Relaxed structures: amorphous SiO2/HfO2 with an oxide layer of 75% Dy and 25% Bi

Each slab has the added oxide between SiO2 below and HfO2 above. Learned potentials melted, quenched and relaxed it. DFT then relaxed only its middle, for up to 12 steps.

A slab (Bi2Dy6Hf24O108Si24), relaxed in r2SCAN:
164
Lattice="10.5 0 0 0 10.5 0 0 0 29" pbc="T T F"
O 5.556 5.339 5.094
O 2.915 6.08 5.121
O 3.831 10.454 5.133
O 4.749 7.971 5.215
O 6.627 9.704 5.237
O 1.243 9.675 5.368
O 7.293 3.114 5.646
Si 4.431 6.442 5.599
O 9.223 9.119 5.636
Si 5.069 9.499 5.673
O 1.045 4.351 5.755
O 0.517 7.113 5.753
Si 2.395 0.167 5.931
O 1.891 1.73 5.986
Si 1.555 5.878 6.01
O 9.864 2.401 6.057
Si 6.113 4.17 6.092
Si 0.204 8.68 6.144
Si 7.862 9.688 6.314
Si 0.844 2.901 6.491
Si 8.362 2.306 6.623
O 4.822 3.277 6.565
O 8.015 0.734 6.803
O 4.457 6.346 7.213
O 5.171 9.845 7.272
O 6.718 4.893 7.431
O 2.683 10.059 7.418
O 7.599 8.615 7.529
O 1.917 5.953 7.591
O 0.293 8.938 7.751
Si 4.509 2.993 8.144
O 8.348 3.036 8.094
O 0.941 3.118 8.104
O 3.85 1.557 8.343
Si 3.371 5.82 8.276
Si 4.021 10.445 8.254
O 10.136 5.901 8.6
Si 7.117 3.914 8.675
O 3.652 4.265 8.694
Si 10.396 7.6 8.87
O 5.89 2.922 8.983
Si 7.503 8.361 9.097
Si 0.362 4.436 9.162
O 6.611 7.031 9.316
O 3.402 6.752 9.596
O 9.028 8.097 9.584
O 4.228 9.908 9.742
O 6.851 9.56 9.949
O 7.451 4.71 10.042
O 1.02 7.663 10.019
O 1.59 5.048 10.068
O 10.066 3.626 10.323
Si 2.082 6.539 10.528
Si 6.723 6.031 10.574
Si 5.469 9.773 10.79
O 5.315 5.84 11.383
O 5.651 0.614 11.653
O 5.115 8.484 11.692
Bi 0.825 2.671 11.781
O 7.328 6.95 11.839
O 2.232 6.64 12.111
Si 5.683 7.139 12.368
O 1.6 4.205 12.862
O 9.344 10.184 13.108
Si 6.039 0.809 13.237
Bi 9.175 8.025 13.153
O 7.451 1.666 13.449
Si 1.613 5.747 13.373
O 10.07 2.224 13.453
O 0.105 6.279 13.745
Si 8.939 1.05 13.831
O 4.888 1.765 13.861
O 5.509 6.976 13.899
O 6.308 9.876 13.871
O 2.682 5.969 14.598
O 8.139 7.624 14.894
O 2.564 1.665 15.216
O 7.048 4.562 15.33
Si 4.157 1.76 15.359
Dy 5.038 5.351 15.358
O 9 1.037 15.453
O 0.81 4.395 15.603
Dy 9.029 5.513 15.609
Dy 0.548 2.273 15.73
Dy 6.249 8.712 15.665
O 4.643 3.214 16.043
O 4.963 0.527 16.097
Dy 7.248 2.525 16.197
O 4.861 7.223 16.348
Hf 1.651 5.87 16.423
O 9.197 3.504 16.484
O 0.038 7.02 16.537
O 3.23 5.433 17.693
O 0.482 1.921 18.013
O 8.598 5.603 17.999
O 5.905 8.886 18.024
O 3.22 2.069 18.123
O 5.93 2.198 18.084
O 5.747 5.367 18.131
O 3.249 8.817 18.089
O 8.527 9.037 18.062
O 8.443 1.858 18.195
O 0.664 5.199 18.194
Dy 4.435 0.204 18.268
Hf 4.52 7.244 18.344
O 0.512 9.106 18.297
Hf 4.462 3.659 18.41
Hf 9.743 7.394 18.434
Hf 9.641 3.716 18.474
Hf 9.672 0.214 18.611
Hf 7.098 5.522 19.645
Hf 7.064 1.948 19.745
Hf 1.861 1.954 19.658
Hf 1.95 8.925 19.677
Hf 7.099 8.979 19.679
Hf 1.877 5.411 19.782
O 3.01 7.067 19.83
O 2.886 0.201 19.893
O 3.018 3.781 19.895
O 8.182 3.78 19.851
O 8.223 7.25 19.879
O 8.254 0.169 20.032
O 5.746 0.237 20.094
O 5.662 3.682 20.147
O 0.455 7.171 20.086
O 5.707 7.23 20.086
O 0.399 0.356 20.178
O 0.433 3.622 20.152
O 1.581 1.961 21.811
O 6.831 1.961 21.809
O 1.583 5.461 21.814
O 6.832 5.463 21.811
O 1.585 8.956 21.816
O 6.833 8.959 21.812
O 4.305 1.969 22.005
O 9.554 1.96 22.003
O 4.303 5.471 22.007
O 9.555 5.464 22.007
O 4.305 8.966 22.007
O 9.556 8.96 22.007
Hf 0.17 0.211 22.294
Hf 5.42 0.217 22.293
Hf 0.17 3.712 22.294
Hf 5.42 3.72 22.293
Hf 0.174 7.212 22.299
Hf 5.422 7.218 22.296
Hf 2.834 1.967 23.395
Hf 8.082 1.96 23.394
Hf 2.834 5.468 23.399
Hf 8.085 5.462 23.396
Hf 2.837 8.965 23.4
Hf 8.086 8.96 23.396
O 1.539 0.217 23.769
O 3.98 0.218 23.818
O 6.787 0.215 23.768
O 9.23 0.211 23.818
O 1.538 3.717 23.769
O 3.981 3.719 23.819
O 6.788 3.715 23.767
O 9.23 3.709 23.817
O 1.543 7.212 23.774
O 3.986 7.219 23.826
O 6.793 7.213 23.77
O 9.235 7.213 23.824

A slab (Bi2Dy6Hf24O108Si24), relaxed in r2SCAN:
164
Lattice="10.5 0 0 0 10.5 0 0 0 29" pbc="T T F"
O 7.792 6.409 5.116
O 9.318 0.576 5.229
O 5.131 6.697 5.224
O 4.4 3.028 5.306
O 6.5 4.325 5.269
O 0.735 9.336 5.253
O 9.634 3.344 5.399
O 1.735 3.892 5.491
O 2.828 7.731 5.513
O 7.236 1.981 5.554
O 10.344 5.91 5.607
Si 6.416 5.857 5.69
Si 8.843 1.992 5.889
Si 5.953 2.95 5.87
O 9.013 8.357 5.869
Si 0.259 4.372 6.01
Si 9.833 9.723 5.965
Si 9.035 6.769 6.071
Si 2.049 9.017 6.111
Si 3.193 3.701 6.219
O 2.794 10.474 6.218
Si 3.943 6.858 6.326
O 3.531 5.275 6.7
O 3.059 2.506 7.341
O 6.294 5.914 7.32
O 9.304 1.963 7.458
O 5.747 2.725 7.46
Si 2.815 0.906 7.571
O 0.318 4.396 7.637
O 8.743 6.346 7.644
O 4.352 7.884 7.562
O 1.593 8.544 7.593
O 9.842 10.011 7.566
Si 10.226 0.905 8.292
O 1.346 0.961 8.262
Si 7.461 5.685 8.422
O 3.918 0.04 8.456
O 7.516 4.09 8.739
Si 4.157 8.96 8.8
O 1.522 6.249 8.931
Si 6.137 3.246 8.961
Si 1.519 7.841 9.065
Si 0.638 4.885 9.151
O 5.051 4.232 9.598
O 2.981 8.26 9.705
O 9.868 0.947 9.826
O 6.532 1.976 9.911
O 9.78 5.319 9.941
O 7.338 6.353 9.919
O 5.353 9.082 9.873
O 1.427 3.777 9.953
O 0.345 8.383 10.004
Dy 4.781 6.062 10.694
Bi 2.36 2.106 10.886
Si 8.646 5.879 10.926
Si 9.849 0.813 11.444
Si 6.963 1.62 11.434
Si 5.032 9.734 11.4
Si 10.342 8.339 11.586
O 6.427 0.094 11.742
O 2.888 5.803 11.712
O 9.154 7.202 11.69
O 3.922 0.335 11.774
O 8.515 1.637 11.837
O 9.595 9.763 11.835
O 8.13 4.708 11.893
O 0.703 1.422 12.07
O 4.775 8.343 12.207
O 3.45 3.275 12.344
O 6.311 2.757 12.431
O 5.693 5.383 12.396
O 1.041 8.086 12.578
Si 6.822 4.336 12.818
Si 2.579 4.618 12.83
O 1.099 4.024 13.057
Dy 2.965 7.524 13.246
Dy 4.518 1.676 13.803
Bi 6.953 8.982 13.948
O 3.057 5.408 14.169
O 7.178 4.346 14.359
O 2.612 1.74 14.65
Hf 0.952 2.694 14.637
O 5.911 0.088 14.697
O 8.685 9.105 15.094
O 9.978 1.569 15.164
O 3.337 7.8 15.333
O 5.597 2.378 15.569
O 6.024 7.837 15.6
O 1.193 4.148 16.018
Hf 6.901 3.793 16.26
Si 4.57 8.268 16.296
Dy 2.875 5.706 16.431
O 8.68 5.092 16.478
Dy 8.284 7.458 16.509
Dy 9.228 0.202 16.674
O 5.19 4.71 16.771
O 4.41 9.783 16.804
Hf 5.738 0.749 16.856
O 7.514 1.945 17.214
O 7.264 9.69 17.225
Hf 10.303 4.551 17.479
O 0.958 6.247 17.574
O 4.26 7.31 17.564
O 9.87 8.534 17.61
O 4.285 2.078 17.931
O 0.002 2.572 17.895
O 7.233 7.243 18.372
O 7.089 4.088 18.54
Hf 4.833 4.084 18.648
O 3.22 5.218 18.686
O 6.085 0.446 19.084
O 8.897 0.448 19.116
Hf 0.184 7.416 19.102
O 1.819 0.286 19.165
O 9.523 5.662 19.152
Hf 7.286 9.235 19.193
Hf 7.419 2.076 19.357
Hf 0.253 1.539 19.527
Hf 3.943 6.996 19.516
Hf 3.466 1.262 19.569
Hf 7.513 5.856 19.692
O 5.488 5.62 19.856
O 2.072 7.839 19.873
O 2.131 2.678 19.988
O 5.518 8.363 20.006
O 5.512 2.771 20.083
O 9.105 2.886 20.092
O 8.95 8.2 20.06
O 0.312 1.612 21.641
O 3.809 1.613 21.641
O 7.31 1.614 21.642
O 0.312 6.864 21.633
O 3.813 6.865 21.633
O 7.314 6.865 21.634
O 0.312 4.139 21.831
O 3.809 4.139 21.828
O 7.311 4.141 21.83
O 0.312 9.391 21.83
O 3.817 9.392 21.83
O 7.315 9.393 21.827
Hf 2.06 3.022 22.123
Hf 5.56 3.025 22.12
Hf 9.06 3.024 22.122
Hf 2.064 8.276 22.113
Hf 5.565 8.276 22.114
Hf 9.062 8.276 22.116
Hf 0.313 0.359 23.224
Hf 3.815 0.359 23.224
Hf 7.314 0.36 23.224
Hf 0.313 5.612 23.218
Hf 3.811 5.612 23.216
Hf 7.312 5.612 23.218
O 2.06 1.652 23.599
O 5.557 1.657 23.596
O 9.064 1.655 23.596
O 2.063 4.462 23.648
O 5.56 4.467 23.642
O 9.061 4.465 23.645
O 2.061 6.905 23.586
O 5.562 6.907 23.588
O 9.065 6.905 23.59
O 2.065 9.71 23.643
O 5.567 9.713 23.645
O 9.06 9.711 23.648

A slab (Bi2Dy6Hf24O108Si24), relaxed in r2SCAN:
164
Lattice="10.5 0 0 0 10.5 0 0 0 29" pbc="T T F"
O 3.676 7.601 5.043
O 3.082 10.198 5.177
O 2.122 2.226 5.34
O 2.661 4.949 5.333
O 5.307 5.463 5.258
O 0.123 4.007 5.535
O 5.762 9.239 5.55
Si 3.829 6.07 5.64
Si 4.127 9.036 5.722
O 0.396 0.261 5.768
O 7.866 4.524 5.792
O 7.292 7.121 5.783
O 8.358 9.813 5.847
Si 1.979 0.696 5.916
O 8.884 2.026 5.893
Si 1.704 3.715 5.896
Si 6.698 5.622 6.139
Si 9.169 3.607 6.217
Si 7.172 8.71 6.216
Si 9.377 0.523 6.345
O 3.804 6.419 7.223
O 4.008 9.13 7.339
O 2.336 0.606 7.51
O 1.901 3.538 7.499
O 6.119 5.39 7.691
O 9.402 3.874 7.802
O 7.287 8.563 7.85
O 9.405 0.626 7.972
O 8.967 6.445 8.086
Si 3.455 10.267 8.334
Si 4.685 5.792 8.414
Si 9.754 5.168 8.707
O 0.86 5.498 8.759
Si 8.414 7.812 8.76
O 4.608 0.813 8.857
Si 2.034 4.347 8.871
O 9.748 8.69 8.893
O 3.603 4.763 9.116
Si 9.82 10.246 9.302
O 5.029 6.967 9.484
O 2.948 9.475 9.656
O 1.529 3.352 10.034
O 9.037 4.846 10.107
O 7.546 7.629 10.112
O 0.718 10.473 10.059
Si 5.374 0.635 10.311
O 6.771 1.526 10.497
Si 5.923 7.88 10.484
O 5.694 9.529 10.454
O 8.694 10.424 10.465
Si 1.784 9.437 10.803
O 9.715 2.234 10.852
Si 8.307 1.348 11.111
Si 0.63 2.96 11.306
O 1.286 8.012 11.265
O 4.316 1.246 11.425
Si 9.051 4.888 11.707
O 5.883 7.376 11.996
O 0.097 4.328 12.087
O 9.072 6.388 12.231
O 2.311 10.243 12.167
O 1.757 2.28 12.29
O 7.863 3.962 12.324
Si 3.03 1.181 12.43
O 8.212 1.395 12.731
Bi 7.824 8.118 12.733
Dy 0.781 6.844 13.056
Si 7.903 2.819 13.521
O 9.92 8.391 13.717
O 3.462 1.347 13.982
O 2.331 7.953 14.197
O 6.63 2.549 14.414
O 9.227 3.278 14.376
O 7.51 7.209 14.596
O 2.047 5.513 14.716
O 9.847 5.944 15.013
Dy 2.164 3.256 15.138
Dy 2.319 9.948 15.133
O 4.386 6.482 15.282
Si 2.837 6.842 15.31
O 1.09 1.318 15.384
Si 9.467 4.464 15.534
Hf 9.281 7.902 15.532
Dy 5.31 1.472 15.731
Bi 9.624 0.788 15.962
Dy 6.253 6.107 15.961
O 0.269 9.357 15.967
O 4.309 9.982 15.985
O 4.089 3.221 16.106
O 7.973 9.326 16.101
O 0.317 3.878 16.246
O 7.995 4.493 16.264
O 2.57 7.715 16.748
O 6.05 7.646 17.623
O 6.012 2.39 17.75
O 9.305 7.57 17.665
O 9.376 2.359 17.816
Hf 4.288 9.065 17.833
O 2.347 2.416 17.902
O 2.449 4.917 17.947
O 5.881 4.968 17.921
O 2.522 10.167 17.895
O 6.009 10.251 17.926
O 9.428 10.287 18.008
Hf 4.121 3.598 18.141
Dy 0.745 8.907 18.085
Hf 7.678 8.985 18.117
Hf 0.684 3.64 18.318
Hf 7.688 3.697 18.258
O 9.463 4.854 18.286
O 4.054 7.44 19.23
Hf 2.426 0.999 19.447
Hf 5.889 6.359 19.434
Hf 5.952 1.062 19.478
Hf 9.42 1.092 19.536
Hf 2.473 6.17 19.509
Hf 9.41 6.379 19.488
O 0.776 7.288 19.484
O 4.206 2.185 19.601
O 7.652 7.478 19.617
O 0.646 2.175 19.73
O 7.675 2.24 19.723
O 4.239 10.146 19.823
O 4.222 4.929 19.921
O 7.559 4.955 19.906
O 0.725 10.18 19.939
O 7.69 10.177 19.903
O 0.808 4.843 19.991
O 2.448 0.809 21.586
O 5.948 0.812 21.581
O 9.439 0.811 21.583
O 2.45 6.061 21.591
O 5.952 6.064 21.593
O 9.441 6.062 21.595
O 2.453 3.532 21.78
O 5.949 3.535 21.785
O 9.447 3.535 21.782
O 2.451 8.782 21.782
O 5.954 8.781 21.785
O 9.45 8.781 21.782
Hf 0.701 4.649 22.072
Hf 4.201 4.648 22.073
Hf 7.699 4.652 22.076
Hf 0.7 9.897 22.068
Hf 4.203 9.896 22.066
Hf 7.7 9.898 22.066
Hf 2.45 2.059 23.169
Hf 5.949 2.058 23.169
Hf 9.447 2.061 23.169
Hf 2.451 7.311 23.174
Hf 5.952 7.311 23.179
Hf 9.45 7.312 23.178
O 0.693 0.764 23.539
O 4.202 0.762 23.539
O 7.695 0.765 23.541
O 0.702 6.014 23.546
O 4.201 6.014 23.548
O 0.701 3.205 23.592
O 4.198 3.204 23.599
O 7.699 3.207 23.599
O 7.698 6.015 23.556
O 0.701 8.457 23.597
O 4.201 8.456 23.597
O 7.703 8.46 23.601

A slab (Bi2Dy6Hf24O108Si24), relaxed in r2SCAN:
164
Lattice="10.5 0 0 0 10.5 0 0 0 29" pbc="T T F"
O 2.317 4.683 5.052
O 4.77 3.497 5.245
O 10.159 4.002 5.214
O 4.715 6.122 5.322
O 7.372 3.883 5.604
Si 3.841 4.795 5.644
O 1.594 2.268 5.826
Si 1.159 3.825 5.84
O 6.919 7.622 5.856
O 6.469 1.469 6.077
Si 6.066 3.047 6.128
O 2.811 0.039 6.198
Si 8.874 3.632 6.166
O 8.157 9.908 6.199
Si 5.41 7.195 6.332
O 4.389 8.449 6.4
O 8.982 2.022 6.459
O 9.612 7.793 6.613
Si 8.081 8.376 6.74
Si 7.846 0.887 6.755
Si 2.26 1.358 6.974
Si 3.17 9.232 7.091
O 3.602 4.779 7.243
O 1.856 8.238 7.258
O 1.033 4.197 7.427
O 8.996 4.578 7.488
O 5.712 3.369 7.7
Si 0.318 7.854 7.733
O 3.384 2.216 7.787
O 5.585 6.609 7.847
O 1.217 0.791 8.077
Si 4.162 3.597 8.186
O 7.768 0.681 8.34
Si 10.361 4.846 8.341
O 7.567 8.204 8.299
O 0.245 6.421 8.507
O 3.718 9.927 8.468
O 10.392 9.069 8.71
Si 6.729 6.955 8.959
Si 0.506 10.49 9.26
O 7.606 5.646 9.473
O 7.956 2.921 9.577
O 3.868 3.937 9.721
Si 8.259 1.315 9.768
O 9.861 0.943 9.869
O 10.054 4.353 9.853
Si 3.361 10.274 10.037
Si 8.344 4.359 10.187
O 5.99 7.567 10.254
O 1.736 10.269 10.29
O 4.182 1.096 10.385
O 7.652 0.868 11.174
O 3.801 9.172 11.156
Bi 4.487 2.819 11.45
Dy 1.564 4.663 11.481
O 8.168 7.806 11.587
O 8.153 4.369 11.764
Si 6.56 7.689 11.756
O 3.387 5.649 11.867
O 10.355 6.074 11.934
O 2.495 2.748 12.097
Si 9.472 7.315 12.44
O 6.01 9.045 12.535
O 5.893 6.446 12.592
Si 4.365 9.204 12.654
O 10.401 8.567 12.808
Si 4.306 6.269 13.011
Dy 7.946 0.88 13.288
O 0.591 3.973 13.337
O 3.818 7.84 13.375
Hf 9.237 4.628 13.452
O 5.897 1.617 13.591
O 3.918 10.446 13.588
O 10.49 0.442 13.738
O 8.724 6.639 13.723
Dy 1.409 2.086 14
O 8.675 2.747 14.015
Si 0.143 9.387 14.216
O 3.994 5.565 14.405
Si 4.687 1.099 14.505
O 3.535 2.203 14.878
O 1.517 8.978 14.979
O 9.461 8.992 15.255
O 8.938 4.781 15.494
Dy 2.914 7.322 15.547
O 7.85 1.034 15.779
Dy 8.377 7.1 15.824
O 5.281 0.497 15.893
O 0.195 2.248 16.117
Hf 8.797 2.896 16.079
Dy 3.94 4.123 16.126
O 6.959 8.933 16.122
O 5.95 5.144 16.217
O 2.198 5.387 16.31
Si 6.766 0.014 16.389
O 4.52 8.061 16.61
O 10.289 6.828 16.85
Bi 0.445 8.838 17.351
O 7.668 3.499 17.771
O 1.974 0.335 17.899
O 2.275 3.383 17.86
O 7.457 6.954 17.906
O 2.101 7.393 17.913
Hf 1.018 5.466 17.995
Hf 5.809 8.356 17.965
O 6.731 10.459 18.031
Hf 0.847 1.977 18.069
Hf 6.307 5.122 18.08
O 4.718 4.013 18.304
O 10.271 3.829 18.443
O 9.506 1.407 18.826
O 5.053 6.635 18.923
O 9.382 8.995 18.941
O 4.371 9.103 19.198
O 10.278 6.299 19.422
Hf 8.111 0.045 19.538
Hf 8.605 3.357 19.54
Hf 3.117 0.113 19.552
O 4.336 1.649 19.617
Hf 3.365 3.342 19.575
Hf 8.607 7.164 19.611
Hf 3.236 7.324 19.566
O 2.346 5.375 19.789
O 7.548 5.192 19.936
O 1.767 1.912 20.038
O 7.345 1.868 20.124
O 7.141 8.773 20.083
O 1.983 8.888 20.132
O 3.174 0.091 21.695
O 8.425 0.084 21.703
O 3.172 3.593 21.699
O 8.423 3.59 21.702
O 3.168 7.1 21.697
O 8.42 7.089 21.701
O 0.648 0.092 21.89
O 5.899 0.091 21.896
O 0.647 3.593 21.891
O 5.899 3.591 21.896
O 0.643 7.093 21.891
O 5.894 7.091 21.893
Hf 1.764 1.842 22.18
Hf 7.014 1.84 22.189
Hf 1.761 5.345 22.181
Hf 7.011 5.343 22.187
Hf 1.763 8.843 22.179
Hf 7.013 8.841 22.186
Hf 4.427 0.09 23.28
Hf 9.682 0.088 23.282
Hf 4.427 3.59 23.283
Hf 9.679 3.59 23.284
Hf 4.424 7.092 23.281
Hf 9.677 7.091 23.283
O 0.328 1.84 23.704
O 3.136 1.843 23.652
O 5.576 1.84 23.709
O 8.388 1.843 23.658
O 0.326 5.342 23.706
O 3.132 5.346 23.652
O 5.573 5.342 23.709
O 8.386 5.343 23.657
O 0.328 8.841 23.706
O 3.135 8.847 23.653
O 5.575 8.839 23.709
O 8.386 8.84 23.659

A slab (Bi2Dy6Hf24O108Si24), relaxed in r2SCAN:
164
Lattice="10.5 0 0 0 10.5 0 0 0 30" pbc="T T F"
O 1.498 8.148 5.492
O 4.139 8.991 5.622
O 9.318 9.075 5.594
O 3.448 6.298 5.912
O 6.758 9.815 5.862
Si 2.994 7.885 6.095
Si 0.307 8.926 6.283
O 0.81 10.486 6.387
Si 5.265 9.789 6.548
Si 8.231 9.89 6.52
O 5.073 0.924 6.723
O 8.931 0.849 6.912
O 4.364 3.748 6.953
O 0.397 2.699 7.165
Si 3.603 5.219 7.173
Si 0.012 1.104 7.275
Si 4.455 2.186 7.56
O 2.082 4.79 7.604
O 2.825 8.132 7.703
O 10.45 8.149 7.702
O 2.952 1.601 7.758
O 5.263 8.869 7.926
O 8.076 9.159 7.953
Si 1.056 3.74 8.273
O 4.382 6.175 8.281
O 8.307 6.559 8.373
Si 9.045 8.014 8.531
Si 4.171 7.804 8.561
O 0.596 0.721 8.773
O 5.297 2.321 8.959
Si 2.056 1.378 9.091
O 6.665 4.502 9.074
O 10.365 4.466 9.08
O 1.8 2.935 9.491
Si 7.574 5.752 9.594
Si 6.112 3.261 9.971
O 3.915 7.995 10.124
O 9.43 8.289 10.092
O 2.677 0.523 10.28
O 6.692 6.843 10.441
Si 10.194 4.764 10.641
O 7.296 2.543 10.703
O 8.677 5.291 10.722
O 0.884 5.825 10.956
O 9.2 0.325 11.099
O 5.089 3.857 11.089
Si 9.234 9.274 11.38
Si 3.812 8.039 11.728
O 10.367 3.556 11.782
Si 2.734 0.34 11.88
Si 6.805 7.542 11.9
O 7.784 8.806 12.009
O 2.811 4.363 12.182
Si 1.862 5.673 12.228
O 3.038 9.321 12.241
O 4.058 1.148 12.29
Dy 8.499 1.94 12.254
O 5.319 8.054 12.307
O 2.837 6.914 12.352
Si 4.391 4.193 12.469
O 10.345 8.996 12.598
O 1.369 0.676 12.685
O 7.337 6.479 13.04
O 4.971 5.527 13.155
O 6.483 1.113 13.416
Si 0.187 3.824 13.454
O 0.793 5.39 13.454
Si 4.912 1.46 13.628
Si 0.325 10.267 13.583
O 4.598 3.105 13.679
O 9.46 0.612 13.911
O 9.18 3.639 13.974
Si 6.233 5.939 14.093
O 1.255 2.966 14.238
O 0.997 9.671 14.947
Dy 7.638 0.111 15.022
O 4.161 0.984 14.985
O 6.494 4.668 15.081
Bi 10.285 7.4 15.094
O 5.897 7.032 15.23
O 8.634 8.709 15.417
Dy 2.994 2.921 15.485
Dy 8.419 3.825 16.035
O 7.288 1.879 16.071
O 3.166 5.325 16.1
O 8.789 6.148 16.157
Hf 5.089 5.205 16.599
Hf 7.433 7.632 16.666
O 4.92 3.283 16.773
Dy 2.303 10.037 16.871
O 0.733 7.367 17.042
O 3.513 8.113 17.039
O 9.731 2.581 17.13
O 6.314 9.319 17.066
O 2.488 1.82 17.293
Bi 5.77 1.413 17.519
Hf 2.563 6.568 17.738
O 5.974 6.604 17.752
O 8.406 8.366 18.372
O 7.909 4.301 18.499
O 3.777 4.835 18.538
O 0.869 9.628 18.521
O 3.903 10.075 18.537
Hf 5.087 8.41 18.594
O 7.481 1.45 18.881
Hf 9.175 2.702 18.932
Hf 10.236 7.884 18.95
Hf 2.778 2.943 18.969
O 0.798 3.664 18.963
O 1.317 6.583 19.363
O 3.751 7.178 19.424
O 4.549 2.076 19.515
Dy 7.945 10.18 20.005
O 9.708 1.132 20.115
O 9.435 6.354 20.061
Hf 7.657 5.315 20.24
Hf 0.836 0.023 20.343
O 2.216 1.473 20.253
O 6.188 6.69 20.293
O 5.775 9.572 20.327
Hf 4.019 0.334 20.375
Hf 0.601 5.032 20.362
Hf 4.503 5.515 20.381
O 9.808 9.044 20.685
O 9.371 3.924 20.802
O 6 4.162 20.795
O 2.603 4.286 20.789
O 2.537 9.438 20.878
O 0.777 5.226 22.437
O 4.277 5.223 22.44
O 7.759 5.225 22.442
O 0.776 10.477 22.442
O 4.261 10.47 22.437
O 7.781 10.472 22.442
O 0.771 2.704 22.64
O 4.27 2.693 22.623
O 7.765 2.699 22.629
O 0.776 7.949 22.629
O 4.274 7.946 22.631
O 7.777 7.949 22.639
Hf 2.524 3.817 22.921
Hf 6.016 3.819 22.924
Hf 9.518 3.814 22.922
Hf 2.525 9.067 22.922
Hf 6.024 9.06 22.921
Hf 9.527 9.068 22.928
Hf 0.772 1.231 24.026
Hf 4.268 1.23 24.018
Hf 7.768 1.233 24.02
Hf 0.776 6.483 24.02
Hf 4.273 6.479 24.024
Hf 7.772 6.479 24.026
O 2.525 2.381 24.449
O 6.015 2.379 24.449
O 9.514 2.38 24.448
O 2.525 5.189 24.392
O 6.018 5.187 24.402
O 9.521 5.189 24.388
O 2.523 7.631 24.45
O 2.52 10.439 24.398
O 6.018 10.439 24.384
O 9.526 10.44 24.399
O 6.022 7.629 24.451
O 9.528 7.629 24.451

A slab (Bi2Dy6Hf24O108Si24), relaxed in r2SCAN:
164
Lattice="10.5 0 0 0 10.5 0 0 0 29" pbc="T T F"
O 9.98 6.447 5.177
O 8.835 9.25 5.198
O 1.002 4.284 5.523
O 8.344 1.584 5.605
Si 9.176 7.733 5.816
O 3.7 4.014 5.941
O 8.813 4.104 5.919
O 4.013 0.08 5.979
O 2.123 1.965 6.044
Si 10.143 5.045 6.018
O 7.734 7.048 6.008
O 5.351 8.254 5.972
Si 8.335 0.041 6.127
O 6.27 3.27 6.189
Si 2.203 3.553 6.349
Si 7.845 2.907 6.44
O 1.362 9.98 6.403
O 6.756 10.362 6.466
Si 2.582 0.539 6.631
O 5.545 5.747 6.559
Si 5.262 9.753 6.595
Si 6.294 7.138 6.689
Si 5.084 4.227 6.757
O 10.095 8.07 7.112
O 9.394 0.018 7.382
Si 0.196 9.522 7.468
O 10.331 5.324 7.62
O 1.98 3.914 7.937
O 7.871 2.614 8.055
O 2.798 0.661 8.231
O 6.611 7.559 8.236
O 4.989 9.603 8.182
O 4.756 4.007 8.327
Si 0.583 4.335 8.667
O 10.26 2.956 8.839
O 0.914 9.46 8.917
Si 6.135 8.845 9.098
Si 8.769 2.708 9.35
O 7.427 9.761 9.348
Si 1.95 0.089 9.544
Si 4.654 4.347 9.872
O 8.384 4.077 10.122
O 0.879 5.015 10.099
O 4.625 5.949 10.137
O 8.701 1.365 10.195
O 1.109 1.233 10.402
O 5.664 8.274 10.538
O 3.386 3.729 10.642
O 5.916 3.716 10.631
Si 7.792 0.113 10.684
O 2.874 9.938 10.733
Si 7.266 4.368 11.232
Si 5.509 6.807 11.185
O 6.475 0.609 11.387
O 6.913 5.953 11.496
Si 0.684 4.835 11.684
O 8.733 9.693 11.671
Si 0.807 1.677 11.936
O 1.5 3.242 12.132
Si 3.27 3.43 12.235
O 9.729 4.76 12.252
Si 2.736 9.866 12.366
O 9.839 1.958 12.508
O 7.466 3.511 12.577
O 1.411 5.895 12.632
O 3.903 2.089 12.731
O 4.938 6.99 12.673
O 1.57 0.547 12.841
O 1.966 8.57 12.964
O 8.778 7.372 13.11
Si 8.562 8.968 13.106
Dy 5.638 0.902 13.27
O 3.511 4.58 13.31
O 4.002 9.959 13.329
Si 8.612 2.669 13.368
Dy 3.075 6.702 13.838
O 7.071 9.161 13.782
O 7.763 1.501 14.066
Dy 10.112 5.918 14.147
Dy 6.686 6.902 14.139
O 9.507 9.64 14.268
O 9.228 3.678 14.494
Dy 1.064 9.539 14.749
O 1.263 7.359 15.246
O 4.915 7.904 15.439
O 5.624 0.405 15.541
Bi 2.698 3.495 15.564
O 5.981 5.47 15.56
O 8.591 6.482 15.642
Dy 7.795 10.374 15.636
O 1.034 2.017 15.824
O 0.778 4.714 16.027
O 3.242 5.641 16.018
Hf 4.371 9.641 16.247
Hf 9.809 3.097 16.31
O 2.445 10.322 16.315
O 9.258 1.132 16.576
Hf 5.06 6.359 16.958
Hf 1.683 6.445 17.135
O 8.085 8.948 17.364
O 7.997 3.044 17.548
Hf 8.703 6.971 17.489
O 3.108 2.688 17.62
O 3.263 7.64 17.704
Hf 1.703 1.202 17.796
O 0.18 7.76 17.768
O 5.192 9.459 18.021
O 0.191 2.718 18.133
O 6.776 6.855 18.075
O 4.767 4.993 18.426
O 9.466 5.342 18.522
Hf 8.833 1.431 18.579
O 0.038 0.207 18.78
O 1.858 5.141 18.783
O 2.778 0.055 18.986
O 7.396 0.327 19.207
Bi 6.948 4.197 19.215
Hf 6.933 8.923 19.163
Hf 3.548 3.722 19.369
Hf 3.595 8.836 19.402
Hf 0.217 4.134 19.529
Hf 0.09 8.874 19.472
O 5.303 2.857 19.909
O 8.796 8.055 19.856
O 1.823 2.758 20.007
O 8.901 2.877 20.013
O 1.806 8.012 19.996
O 5.321 8.012 20.054
O 0.07 3.967 21.606
O 3.568 3.966 21.61
O 7.073 3.97 21.612
O 0.074 9.217 21.619
O 3.583 9.22 21.617
O 7.079 9.221 21.622
O 0.075 1.443 21.801
O 3.574 1.444 21.807
O 7.075 1.447 21.813
O 0.075 6.696 21.805
O 3.574 6.697 21.805
O 7.074 6.697 21.812
Hf 1.823 2.561 22.091
Hf 5.324 2.562 22.098
Hf 8.826 2.562 22.095
Hf 1.825 7.812 22.1
Hf 5.326 7.813 22.104
Hf 8.826 7.816 22.105
Hf 0.072 5.225 23.189
Hf 3.571 5.226 23.191
Hf 7.073 5.227 23.196
Hf 0.077 10.48 23.197
Hf 3.576 10.478 23.199
Hf 7.076 10.479 23.203
O 1.823 1.13 23.622
O 5.323 1.129 23.627
O 8.829 1.13 23.624
O 1.821 3.937 23.56
O 5.322 3.936 23.565
O 8.823 3.938 23.564
O 1.823 6.376 23.62
O 5.32 6.376 23.627
O 8.825 6.377 23.625
O 1.828 9.188 23.569
O 5.326 9.19 23.573
O 8.826 9.189 23.577
